Relaxed structures from a DFT study of these cases:
- an O vacancy with added F near the interface of La-doped HfO2/SiO2 on Si(001)
- an O vacancy near the interface of La-doped HfO2/SiO2 on Si(001)

They can include metastable forms and reference structures, such as a clean host or a free molecule. Learned potentials proposed many of the starting structures, and made any amorphous part.

A periodic cell (FH4Hf29La4O127Si122, net moment 1 μB), relaxed in r2SCAN:
287
Lattice="10.8885 0 0 0 10.8885 0 -0.2157 0.2866 38.3443" pbc="T T T"
Si 7.342 1.508 0.163
Si 6.427 6.603 0.344
Si 3.559 9.478 0.307
Si 9.246 3.968 0.482
Si 4.3 4.355 0.525
Si 1.643 7.023 0.471
Si 9.948 10.044 0.511
Si 0.69 0.962 0.627
Si 5.527 2.632 1.512
Si 5.321 8.328 1.534
Si 8.013 5.509 1.719
Si 10.875 8.213 1.663
Si 2.506 0.039 1.788
Si 8.247 0.095 1.802
Si 10.758 2.786 1.83
Si 2.773 5.529 1.861
Si 4.039 1.419 2.953
Si 9.445 6.88 3.003
Si 6.731 9.601 2.973
Si 6.727 4.059 3.055
Si 1.317 4.15 3.092
Si 4.084 6.984 3.118
Si 1.258 9.534 3.181
Si 9.442 1.487 3.258
Si 5.368 0.064 4.363
Si 2.701 2.772 4.395
Si 5.403 5.506 4.4
Si 10.809 5.528 4.399
Si 8.088 8.238 4.369
Si 10.818 0.059 4.506
Si 8.052 2.821 4.538
Si 2.67 8.233 4.506
Si 1.339 1.423 5.806
Si 6.687 1.412 5.811
Si 4.017 4.163 5.766
Si 9.469 4.189 5.813
Si 1.281 6.857 5.807
Si 6.774 6.858 5.772
Si 4.04 9.619 5.802
Si 9.427 9.58 5.793
Si 8.08 0.054 7.141
Si 10.835 2.801 7.135
Si 2.65 5.494 7.141
Si 5.399 8.226 7.125
Si 10.813 8.241 7.146
Si 2.685 0.072 7.177
Si 5.35 2.803 7.151
Si 8.122 5.536 7.176
Si 4.011 1.45 8.54
Si 9.453 1.428 8.483
Si 1.3 4.146 8.514
Si 6.739 4.152 8.506
Si 4.023 6.868 8.486
Si 9.476 6.898 8.533
Si 1.302 9.59 8.518
Si 6.742 9.588 8.511
Si -0.045 0.108 9.848
Si 5.405 0.09 9.855
Si 2.628 2.785 9.883
Si 8.071 2.758 9.854
Si -0.039 5.529 9.855
Si 5.383 5.521 9.859
Si 2.665 8.206 9.861
Si 8.103 8.248 9.87
Si 9.47 4.131 11.139
Si 4.013 4.139 11.203
Si 6.749 6.88 11.228
Si 4.041 9.609 11.171
Si 9.464 9.651 11.184
Si 1.282 1.45 11.282
Si 6.711 1.434 11.295
Si 1.328 6.842 11.264
Si 8.111 5.436 12.49
Si -0.052 8.294 12.496
Si 5.397 8.287 12.543
Si 2.717 10.958 12.549
Si 8.139 0.094 12.604
Si 5.279 2.789 12.639
Si 10.776 2.85 12.591
Si 2.683 5.427 12.622
Si 9.495 6.842 13.747
Si 6.717 4.154 13.914
Si 4.065 6.88 13.869
Si 1.328 9.633 13.873
Si 9.435 1.512 13.998
Si 6.772 9.621 13.954
Si 3.912 1.426 14.09
Si 1.303 4.064 14.056
Si 0.33 0.473 15.084
Si 0.242 5.865 15.105
Si 7.939 7.921 15.081
Si 2.497 8.039 15.132
Si 5.655 5.796 15.199
Si 5.627 0.315 15.279
Si 7.783 2.611 15.318
Si 1.992 2.177 15.384
O 1.359 6.96 15.62
O 6.815 6.883 15.695
O 6.705 1.453 15.798
H 5.049 5.229 16.435
O 8.869 8.401 16.367
H -0.067 10.881 16.43
O 10.447 5.454 16.548
O 3.2 8.554 16.54
O 8.252 3.38 16.711
O 5.048 10.499 16.66
O 2.038 2.354 17.083
Si 3.805 9.782 17.371
O 2.63 10.804 17.734
Si 8.907 8.34 17.951
Si 10.524 5.668 18.113
Si 8.169 3.974 18.194
Si 1.93 1.26 18.285
O 7.248 5.306 18.345
O 7.444 7.988 18.545
O 9.425 9.761 18.487
O 9.901 7.141 18.576
O 0.391 0.846 18.691
O 9.636 4.461 18.738
O 1.122 5.632 18.766
O 4.34 9.203 18.821
O 5.203 6.696 19.095
O 7.575 2.844 19.178
Si 6.83 6.619 19.185
Si 10.306 10.703 19.459
O 2.63 1.717 19.685
Si 4.294 7.857 19.737
O 5.798 0.969 19.912
Si 2.071 5.805 20.048
O 2.806 7.256 20.036
O 3.241 4.706 20.123
Si 6.604 2.288 20.322
O 0.305 9.576 20.297
O 9.374 0.587 20.502
O 5.585 3.538 20.723
O 7.305 6.629 20.74
O 2.857 9.99 20.899
O 5.098 8.448 21.044
Hf 4.793 10.58 21.041
O 0.621 3.031 21.258
Si 4.249 4.27 21.311
F 9.567 4.852 21.423
O 1.041 5.646 21.362
La 9.961 7.5 21.437
Si 1.407 9.785 21.514
Hf 2.182 1.846 21.613
O 7.465 2.11 21.702
O 8.48 9.168 21.654
Si 0.173 4.358 21.959
O 4.919 5.497 22.144
Hf 8.366 0.274 22.164
O 1.061 0.284 22.306
O 3.998 0.958 22.327
O 3.374 3.403 22.344
Hf 6.793 8.251 22.318
O 1.11 8.514 22.416
O 6.332 10.375 22.362
La 7.213 4.524 22.623
O 7.882 6.748 23.102
O 10.749 4.223 23.503
O 9.623 0.522 23.609
O 2.626 6.78 23.677
O 10.218 7.403 23.719
O 5.291 8.104 23.811
O 1.971 1.988 23.941
Hf 4.466 6.357 23.948
O 5.717 2.765 24.013
Hf 3.992 1.789 24.206
O 7.56 9.066 24.312
Hf 1.141 7.837 24.445
O 6.249 5.257 24.541
Hf 0.5 0.782 24.561
O 1.366 9.877 24.935
Hf 8.642 7.444 24.958
O 4.208 10.829 24.985
Hf 5.864 9.698 25.252
O 0.793 6 25.426
Hf 10.689 4.274 25.53
O 8.986 5.469 25.586
O 10.37 2.166 25.707
Hf 5.949 3.725 25.829
O 4.165 5.768 25.864
O 4.216 2.653 26.18
O 9.854 8.438 26.214
O 2.238 7.892 26.294
O 7.641 2.919 26.353
O 4.776 8.637 26.535
Hf 2.763 9.846 26.566
O 6.679 10.837 26.648
O 1.89 0.861 26.663
O 1.496 3.969 26.794
Hf 2.299 5.901 26.798
O 7.418 7.41 26.811
Hf 9.126 1.965 27.41
O 6.329 5.044 27.393
Hf 5.384 6.855 27.366
O 9.847 4.079 27.516
Hf 8.314 5.488 27.572
O 9.671 10.902 27.697
Hf 3.171 1.958 27.817
O 4.058 10.871 27.922
Hf 8.995 8.81 27.972
O 3.786 5.944 28.291
O 1.056 6.108 28.401
O 1.702 9.556 28.387
Hf 6.132 0.336 28.525
O 9.247 6.845 28.68
O 10.712 2.124 28.781
Hf 0.647 4.03 28.811
O 7.597 1.788 28.915
O 5.015 2.11 29.036
O 7.415 9.613 29.04
O 2.494 3.377 29.134
Hf 0.331 11.049 29.153
O 5.763 7.241 29.285
O 8.044 4.659 29.441
O 2.25 0.909 29.547
O 10.328 9.164 29.475
Hf 1.122 7.723 29.7
O 3.191 8.005 29.779
Hf 3.223 10.021 29.974
Hf 6.701 3.3 30.137
O 5.235 10.211 30.134
Hf 4.111 6.175 30.248
O 5.105 4.437 30.496
O -0.064 4.639 30.646
Hf 6.46 8.637 30.645
O 2.153 5.805 30.83
Hf 9.076 5.887 30.859
O 8.085 7.6 30.901
O 10.703 7.153 31.039
O -0.1 0.527 31.149
La 3.579 2.338 31.148
O 1.494 9.251 31.165
O 6.105 2.004 31.633
O 1.173 2.899 31.722
O 5.089 7.447 31.732
O 7.845 4.259 31.846
Si 1.337 4.681 31.798
O 3.33 10.898 31.849
La 9.749 8.971 32.009
Si 0.046 1.784 32.171
O 9.433 2.334 32.273
O 2.944 4.31 32.509
O 7.238 9.59 32.453
O 9.249 6.516 32.941
Si 8.478 3.372 33.062
O 0.655 5.227 33.145
Hf 2.28 9.706 33.076
Si 6.018 1.958 33.264
Si 4.615 7.438 33.308
O 3.083 7.932 33.339
O 4.808 3.033 33.58
O 0.527 1.321 33.666
O 4.783 5.861 33.716
O 5.747 0.452 33.78
Si 3.962 4.448 33.77
O 7.372 2.541 33.895
Si 10.146 5.589 33.893
O 0.291 9.727 33.854
Si 6.471 9.862 33.878
O 9.331 4.2 34.128
O 5.493 8.563 34.084
O 3.051 10.656 34.62
Si 0.035 11.088 34.772
O 9.41 0.537 35.224
O 3.231 4.441 35.171
O 7.396 9.897 35.209
O 10.506 6.179 35.337
Si 2.616 0.405 36.026
O 2.746 2.021 35.996
O 0.992 11.001 36.064
Si 8.245 10.831 36.245
Si 2.498 3.579 36.323
O 0.953 4.07 36.328
Si 0.097 5.413 36.688
O 7.25 0.99 37.016
O 3.468 10.637 37.24
H 6.851 7.409 37.449
O 9.067 9.978 37.351
O 9.69 4.987 37.525
O 0.971 6.493 37.481
H 0.842 1.795 37.654
O 3.186 3.939 37.709
O 8.032 3.116 38.197
O 5.098 5.755 38.199
O 2.414 8.482 38.227

A periodic cell (FH4Hf29La4O127Si122, charge +1), relaxed in r2SCAN:
287
Lattice="10.8885 0 0 0 10.8885 0 -0.2157 0.2866 38.3443" pbc="T T T"
Si 7.356 1.511 0.141
Si 6.439 6.61 0.315
Si 3.573 9.488 0.281
Si 1.659 7.026 0.449
Si 9.26 3.977 0.461
Si 4.309 4.359 0.501
Si 9.96 10.048 0.488
Si 0.7 0.97 0.598
Si 5.54 2.638 1.489
Si 5.335 8.335 1.51
Si 0.002 8.219 1.642
Si 8.023 5.518 1.696
Si 2.516 0.049 1.763
Si 8.262 0.101 1.785
Si 10.771 2.791 1.81
Si 2.789 5.535 1.844
Si 4.05 1.427 2.929
Si 6.745 9.607 2.95
Si 6.738 4.067 3.031
Si 9.457 6.887 2.979
Si 1.331 4.156 3.07
Si 4.099 6.992 3.095
Si 9.456 1.494 3.236
Si 1.271 9.543 3.157
Si 5.38 0.069 4.34
Si 8.101 8.245 4.35
Si 2.714 2.779 4.375
Si 5.415 5.513 4.381
Si 10.821 5.533 4.378
Si 10.831 0.066 4.489
Si 8.066 2.828 4.516
Si 2.682 8.242 4.485
Si 4.03 4.171 5.746
Si 1.353 1.43 5.786
Si 6.7 1.416 5.787
Si 9.483 4.193 5.792
Si 1.293 6.863 5.784
Si 6.787 6.864 5.752
Si 4.054 9.626 5.78
Si 9.439 9.586 5.773
Si 8.093 0.059 7.125
Si -0.041 2.807 7.119
Si 5.363 2.808 7.134
Si 2.662 5.501 7.125
Si 5.41 8.232 7.11
Si 10.825 8.245 7.13
Si 2.7 0.076 7.16
Si 8.135 5.54 7.16
Si 9.466 1.432 8.468
Si 4.025 1.455 8.521
Si 1.312 4.153 8.497
Si 6.752 4.157 8.49
Si 4.036 6.872 8.472
Si 9.489 6.902 8.516
Si 1.315 9.596 8.5
Si 6.753 9.595 8.495
Si -0.035 0.108 9.838
Si 5.417 0.096 9.848
Si 8.086 2.764 9.848
Si -0.029 5.533 9.849
Si 2.644 2.792 9.873
Si 5.392 5.521 9.851
Si 2.679 8.214 9.855
Si 8.116 8.252 9.862
Si 9.484 4.136 11.137
Si 4.024 4.143 11.201
Si 6.761 6.881 11.217
Si 4.056 9.616 11.167
Si 9.477 9.652 11.176
Si 6.723 1.439 11.288
Si 1.296 1.451 11.267
Si 1.339 6.848 11.255
Si 8.122 5.439 12.499
Si -0.046 8.295 12.501
Si 5.411 8.29 12.547
Si 8.153 0.094 12.606
Si 5.291 2.795 12.647
Si 10.788 2.85 12.595
Si 2.696 5.432 12.627
Si 2.728 10.96 12.554
Si 9.505 6.843 13.756
Si 6.727 4.159 13.925
Si 4.077 6.884 13.872
Si 1.33 9.64 13.874
Si 9.449 1.51 14.003
Si 6.787 9.623 13.957
Si 3.929 1.425 14.099
Si 1.314 4.069 14.062
Si 0.336 0.472 15.102
Si 0.248 5.862 15.125
Si 7.958 7.928 15.103
Si 2.509 8.05 15.136
Si 5.661 5.799 15.215
Si 5.64 0.309 15.294
Si 7.8 2.617 15.336
Si 2.004 2.181 15.411
O 1.372 6.962 15.596
O 6.823 6.889 15.686
O 6.719 1.453 15.786
H 5.053 5.237 16.449
O 8.892 8.399 16.376
H -0.058 10.88 16.446
O 3.209 8.565 16.531
O 10.469 5.455 16.564
O 8.266 3.385 16.717
O 5.068 10.488 16.663
O 2.046 2.359 17.093
Si 3.819 9.78 17.384
O 2.652 10.82 17.713
Si 8.923 8.34 17.969
Si 10.541 5.666 18.136
Si 8.179 3.974 18.21
Si 1.942 1.259 18.303
O 7.262 5.309 18.341
O 7.453 7.984 18.535
O 9.441 9.764 18.49
O 9.916 7.139 18.58
O 0.4 0.84 18.673
O 9.651 4.454 18.74
O 1.141 5.629 18.778
O 4.349 9.188 18.814
O 5.218 6.695 19.103
O 7.581 2.837 19.175
Si 6.844 6.619 19.196
Si 10.325 10.702 19.469
O 2.638 1.71 19.696
Si 4.311 7.857 19.754
O 5.814 0.965 19.922
O 2.824 7.252 20.047
O 3.259 4.703 20.139
Si 2.088 5.803 20.068
Si 6.618 2.285 20.335
O 0.337 9.578 20.288
O 9.4 0.592 20.51
O 5.602 3.535 20.731
O 7.332 6.631 20.74
O 2.895 9.964 20.9
O 5.131 8.455 21.045
Hf 4.816 10.588 21.073
O 0.63 3.039 21.254
Si 4.274 4.275 21.327
F 9.577 4.859 21.404
O 1.052 5.647 21.373
La 9.98 7.504 21.465
Si 1.439 9.782 21.51
Hf 2.192 1.863 21.636
O 8.496 9.177 21.65
O 7.49 2.11 21.707
Si 0.173 4.36 21.961
O 4.953 5.503 22.148
Hf 8.393 0.275 22.179
O 1.093 0.283 22.295
O 4.007 0.97 22.334
Hf 6.818 8.254 22.331
O 3.394 3.416 22.363
O 1.127 8.514 22.413
O 6.352 10.384 22.39
La 7.244 4.521 22.648
O 7.915 6.754 23.102
O 10.726 4.22 23.498
O 9.656 0.518 23.616
O 2.655 6.784 23.656
O 10.243 7.413 23.733
O 5.312 8.108 23.813
O 1.979 1.997 23.936
O 5.731 2.777 24.019
Hf 4.49 6.359 23.952
Hf 4.006 1.803 24.22
O 7.583 9.07 24.313
Hf 1.175 7.831 24.442
Hf 0.527 0.784 24.585
O 6.279 5.267 24.551
O 1.393 9.87 24.93
Hf 8.663 7.452 24.97
O 4.225 10.839 24.98
Hf 5.883 9.71 25.247
O 0.829 5.985 25.407
Hf 10.704 4.272 25.533
O 9.01 5.477 25.59
O 10.382 2.168 25.713
Hf 5.96 3.738 25.839
O 4.184 5.761 25.861
O 4.226 2.662 26.182
O 9.869 8.444 26.226
O 2.261 7.884 26.292
O 7.655 2.937 26.358
O 4.793 8.646 26.53
O 1.903 0.865 26.637
Hf 2.778 9.843 26.563
O 6.691 10.852 26.643
O 1.512 3.961 26.799
Hf 2.318 5.892 26.801
O 7.434 7.414 26.814
Hf 9.134 1.97 27.415
O 6.341 5.053 27.402
Hf 5.398 6.865 27.366
O 9.863 4.083 27.516
Hf 8.328 5.489 27.573
O 9.68 10.906 27.702
Hf 3.172 1.966 27.814
O 4.063 10.878 27.918
Hf 9.004 8.815 27.978
O 3.802 5.948 28.289
O 1.067 6.108 28.396
O 1.707 9.561 28.378
Hf 6.138 0.346 28.521
O 9.26 6.845 28.686
O 10.72 2.127 28.786
Hf 0.655 4.033 28.816
O 7.603 1.795 28.915
O 5.02 2.118 29.03
O 7.421 9.622 29.036
O 2.504 3.382 29.137
Hf 0.336 11.051 29.16
O 5.773 7.251 29.284
O 8.06 4.659 29.439
O 2.255 0.914 29.539
O 10.336 9.168 29.48
Hf 1.13 7.725 29.693
O 3.198 8.011 29.772
Hf 3.233 10.027 29.962
Hf 6.71 3.308 30.136
O 5.242 10.22 30.128
Hf 4.122 6.182 30.246
O 5.114 4.444 30.498
O -0.055 4.646 30.648
Hf 6.469 8.647 30.639
O 2.164 5.81 30.828
Hf 9.085 5.897 30.851
O 8.095 7.612 30.896
O -0.173 7.158 31.038
La 3.589 2.344 31.143
O -0.091 0.533 31.157
O 1.502 9.258 31.157
O 6.116 2.011 31.632
O 1.186 2.907 31.72
O 5.097 7.457 31.729
O 7.852 4.27 31.846
Si 1.346 4.688 31.796
O 3.34 10.901 31.84
La 9.757 8.976 32.004
Si 0.057 1.795 32.172
O 9.447 2.348 32.279
O 7.244 9.6 32.448
O 2.953 4.318 32.512
O 9.256 6.532 32.937
Si 8.486 3.385 33.062
O 0.663 5.232 33.145
Hf 2.288 9.708 33.059
Si 6.03 1.967 33.261
Si 4.624 7.447 33.303
O 3.091 7.937 33.336
O 4.821 3.043 33.581
O 0.541 1.334 33.669
O 4.797 5.871 33.715
O 5.757 0.462 33.783
Si 3.978 4.459 33.763
O 7.384 2.549 33.896
Si 10.152 5.602 33.883
O 0.303 9.735 33.852
Si 6.475 9.871 33.868
O 9.333 4.218 34.132
O 5.499 8.573 34.083
O 3.065 10.662 34.605
Si 0.052 11.095 34.764
O 9.428 0.544 35.228
O 3.254 4.455 35.172
O 7.405 9.901 35.202
O 10.517 6.195 35.328
Si 2.631 0.411 36.005
O 2.761 2.028 35.993
O 1.008 11.006 36.062
Si 8.256 10.834 36.227
Si 2.509 3.586 36.305
O 0.962 4.073 36.313
Si 0.111 5.419 36.665
O 7.263 0.993 37.009
O 3.486 10.647 37.226
O 9.069 9.978 37.343
H 6.864 7.415 37.423
O 9.707 4.998 37.515
O 0.989 6.49 37.47
H 0.846 1.812 37.629
O 3.18 3.942 37.707
O 8.042 3.124 38.19
O 5.109 5.761 38.184
O 2.431 8.486 38.218

A periodic cell (FH4Hf29La4O127Si122, charge +1), relaxed in HSE06:
287
Lattice="10.8885 0 0 0 10.8885 0 -0.2157 0.2866 38.3443" pbc="T T T"
Si 7.343 1.504 0.166
Si 6.425 6.602 0.338
Si 3.553 9.473 0.302
Si 9.243 3.965 0.477
Si 4.303 4.351 0.527
Si 1.638 7.02 0.474
Si 9.939 10.036 0.524
Si 0.679 0.951 0.633
Si 5.532 2.627 1.51
Si 5.315 8.323 1.529
Si 8.011 5.509 1.712
Si 10.877 8.212 1.671
Si 2.502 0.036 1.785
Si 8.243 0.093 1.811
Si 10.75 2.779 1.83
Si 2.773 5.524 1.86
Si 4.037 1.417 2.943
Si 6.727 4.058 3.046
Si 9.441 6.877 2.996
Si 6.723 9.596 2.964
Si 1.313 4.144 3.083
Si 4.08 6.983 3.11
Si 1.257 9.535 3.178
Si 9.438 1.485 3.257
Si 5.363 0.06 4.351
Si 2.698 2.768 4.383
Si 5.4 5.504 4.388
Si 10.805 5.523 4.388
Si 8.083 8.236 4.359
Si 10.816 0.058 4.501
Si 8.049 2.82 4.532
Si 2.666 8.231 4.499
Si 4.014 4.162 5.749
Si 1.338 1.422 5.793
Si 6.682 1.407 5.795
Si 9.467 4.185 5.8
Si 1.276 6.853 5.791
Si 6.77 6.854 5.756
Si 4.038 9.617 5.788
Si 9.422 9.577 5.778
Si 5.345 2.8 7.135
Si 10.832 2.798 7.121
Si 2.647 5.491 7.126
Si 5.394 8.223 7.111
Si 10.808 8.237 7.13
Si 8.076 10.939 7.127
Si 2.684 0.068 7.162
Si 8.118 5.532 7.161
Si 4.008 1.448 8.519
Si 9.45 1.424 8.465
Si 1.296 4.144 8.494
Si 6.735 4.148 8.486
Si 4.02 6.863 8.468
Si 9.472 6.895 8.513
Si 1.298 9.587 8.497
Si 6.737 9.586 8.491
Si -0.051 0.1 9.831
Si 5.401 0.089 9.837
Si 8.069 2.756 9.84
Si -0.046 5.526 9.839
Si 5.377 5.514 9.843
Si 2.662 8.206 9.847
Si 2.625 2.784 9.866
Si 8.099 8.245 9.854
Si 9.468 4.129 11.123
Si 4.008 4.135 11.187
Si 1.321 6.839 11.242
Si 6.745 6.873 11.206
Si 4.04 9.609 11.15
Si 9.46 9.645 11.164
Si 1.278 1.444 11.258
Si 6.706 1.432 11.275
Si 8.108 5.431 12.482
Si -0.064 8.286 12.483
Si 5.394 8.285 12.527
Si 2.713 10.952 12.535
Si 5.272 2.785 12.628
Si 10.771 2.846 12.579
Si 2.68 5.424 12.607
Si 8.139 10.978 12.588
Si 9.49 6.834 13.74
Si 4.057 6.88 13.845
Si 1.312 9.635 13.847
Si 6.707 4.15 13.899
Si 6.772 9.617 13.931
Si 9.431 1.508 13.981
Si 1.301 4.061 14.038
Si 3.913 1.416 14.077
Si 0.324 0.472 15.068
Si 0.24 5.853 15.102
Si 7.934 7.919 15.077
Si 2.49 8.047 15.109
Si 5.638 5.792 15.181
Si 5.627 0.3 15.27
Si 7.778 2.612 15.312
Si 1.992 2.174 15.383
O 6.797 6.882 15.644
O 1.359 6.956 15.562
O 6.703 1.445 15.756
H 5.032 5.23 16.416
O 8.854 8.384 16.358
H -0.069 10.882 16.411
O 10.474 5.438 16.542
O 3.187 8.571 16.499
O 5.059 10.47 16.632
O 8.237 3.39 16.688
O 2.031 2.347 17.063
Si 3.808 9.774 17.357
O 2.658 10.825 17.689
Si 8.912 8.322 17.947
Si 10.528 5.654 18.112
Si 8.155 3.974 18.182
Si 1.931 1.252 18.278
O 7.247 5.31 18.333
O 7.453 7.976 18.541
O 9.446 9.742 18.456
O 0.394 0.814 18.637
O 9.904 7.124 18.55
O 9.629 4.447 18.711
O 1.122 5.62 18.761
O 4.33 9.178 18.787
O 7.545 2.836 19.135
O 5.211 6.699 19.093
Si 6.834 6.615 19.193
Si 10.317 10.684 19.436
O 2.605 1.705 19.678
Si 4.299 7.857 19.736
O 5.769 0.991 19.909
Si 2.073 5.801 20.043
O 2.814 7.245 20.021
O 3.241 4.703 20.114
Si 6.593 2.3 20.307
O 0.318 9.569 20.278
O 9.379 0.577 20.459
O 5.594 3.561 20.714
O 7.31 6.617 20.74
O 2.876 9.959 20.885
O 5.115 8.461 21.025
Hf 4.795 10.591 21.053
O 0.621 3.039 21.267
Si 4.251 4.279 21.304
F 9.577 4.856 21.436
O 1.043 5.649 21.35
La 9.971 7.511 21.482
Si 1.421 9.779 21.495
Hf 2.182 1.857 21.624
O 7.477 2.127 21.666
O 8.497 9.173 21.664
Si 0.182 4.365 21.968
Hf 8.382 0.288 22.134
O 4.912 5.505 22.137
O 1.073 0.278 22.275
O 3.982 0.944 22.34
O 3.387 3.402 22.328
Hf 6.802 8.27 22.333
O 6.359 10.388 22.328
O 1.109 8.519 22.407
La 7.194 4.55 22.595
O 7.887 6.757 23.105
O -0.112 4.24 23.511
O 9.632 0.548 23.58
O 2.631 6.795 23.677
O 10.22 7.441 23.736
O 5.293 8.111 23.807
O 1.976 1.978 23.92
O 5.719 2.72 24.023
Hf 4.464 6.365 23.951
Hf 3.994 1.766 24.232
O 7.549 9.065 24.316
Hf 1.153 7.851 24.448
O 6.227 5.226 24.513
Hf 0.494 0.792 24.552
O 1.361 9.893 24.941
Hf 8.643 7.455 24.973
O 4.224 10.812 25.006
Hf 5.871 9.681 25.294
O 0.792 6.02 25.428
Hf 10.692 4.289 25.542
O 8.99 5.482 25.6
O 10.384 2.169 25.714
Hf 5.974 3.699 25.817
O 4.16 5.809 25.868
O 4.234 2.65 26.192
O 9.823 8.459 26.235
O 2.223 7.912 26.296
O 7.662 2.908 26.353
O 4.768 8.625 26.555
Hf 2.763 9.857 26.579
O 1.933 0.871 26.658
O 6.683 10.818 26.684
O 1.486 4.004 26.8
Hf 2.295 5.926 26.805
O 7.407 7.408 26.814
Hf 9.138 1.968 27.427
O 6.332 5.038 27.371
Hf 5.382 6.845 27.377
O 9.848 4.083 27.527
Hf 8.313 5.489 27.581
O 9.674 10.908 27.735
Hf 3.2 1.946 27.841
O 4.066 10.858 27.949
Hf 8.993 8.817 28
O 3.782 5.951 28.297
O 1.062 6.12 28.414
O 1.706 9.564 28.41
Hf 6.141 0.327 28.559
O 9.238 6.847 28.691
O 10.725 2.128 28.788
Hf 0.66 4.036 28.814
O 7.595 1.796 28.928
O 5.017 2.094 29.064
O 2.5 3.365 29.134
O 7.417 9.608 29.074
Hf 0.331 11.055 29.189
O 5.76 7.23 29.303
O 8.031 4.667 29.448
O 10.334 9.165 29.496
O 2.257 0.909 29.562
Hf 1.12 7.732 29.715
O 3.182 8 29.815
Hf 3.227 10.021 29.986
Hf 6.698 3.302 30.155
O 5.239 10.192 30.155
Hf 4.109 6.171 30.255
O 5.095 4.426 30.509
O -0.06 4.633 30.653
Hf 6.46 8.619 30.666
O 2.163 5.768 30.847
Hf 9.082 5.886 30.858
O 8.094 7.6 30.919
O 10.706 7.148 31.045
O -0.112 0.535 31.176
La 3.571 2.347 31.16
O 1.489 9.261 31.181
O 6.093 2.009 31.65
O 1.171 2.893 31.742
Si 1.329 4.667 31.812
O 5.09 7.428 31.753
O 7.848 4.259 31.851
O 3.325 10.904 31.856
La 9.751 8.952 32.022
Si 0.04 1.787 32.197
O 9.436 2.348 32.309
O 2.929 4.289 32.55
O 7.254 9.576 32.479
O 9.256 6.533 32.95
Si 8.468 3.383 33.078
Hf 2.28 9.712 33.08
O 0.637 5.212 33.154
Si 6.015 1.957 33.277
Si 4.615 7.434 33.325
O 3.094 7.948 33.356
O 4.805 3.026 33.6
O 0.516 1.319 33.691
O 4.769 5.858 33.74
O 5.765 0.446 33.79
Si 3.961 4.439 33.791
O 7.364 2.55 33.906
Si 10.136 5.595 33.899
O 0.289 9.726 33.866
Si 6.477 9.853 33.89
O 9.299 4.225 34.148
O 5.501 8.555 34.097
O 3.044 10.67 34.628
Si 0.034 11.077 34.784
O 3.254 4.429 35.205
O 7.385 9.888 35.236
O 9.412 0.515 35.256
O 10.509 6.179 35.344
Si 2.609 0.401 36.032
O 2.734 2.015 36.039
O 0.989 10.992 36.08
Si 2.502 3.576 36.34
O 0.962 4.076 36.349
Si 8.241 10.817 36.26
Si 0.095 5.413 36.687
O 7.251 0.98 37.04
O 3.461 10.628 37.247
H 6.845 7.408 37.444
O 9.049 9.968 37.381
O 9.693 4.978 37.53
O 0.949 6.496 37.497
H 0.814 1.783 37.657
O 3.178 3.928 37.736
O 8.02 3.117 38.213
O 5.099 5.752 38.213
O 2.414 8.472 38.245
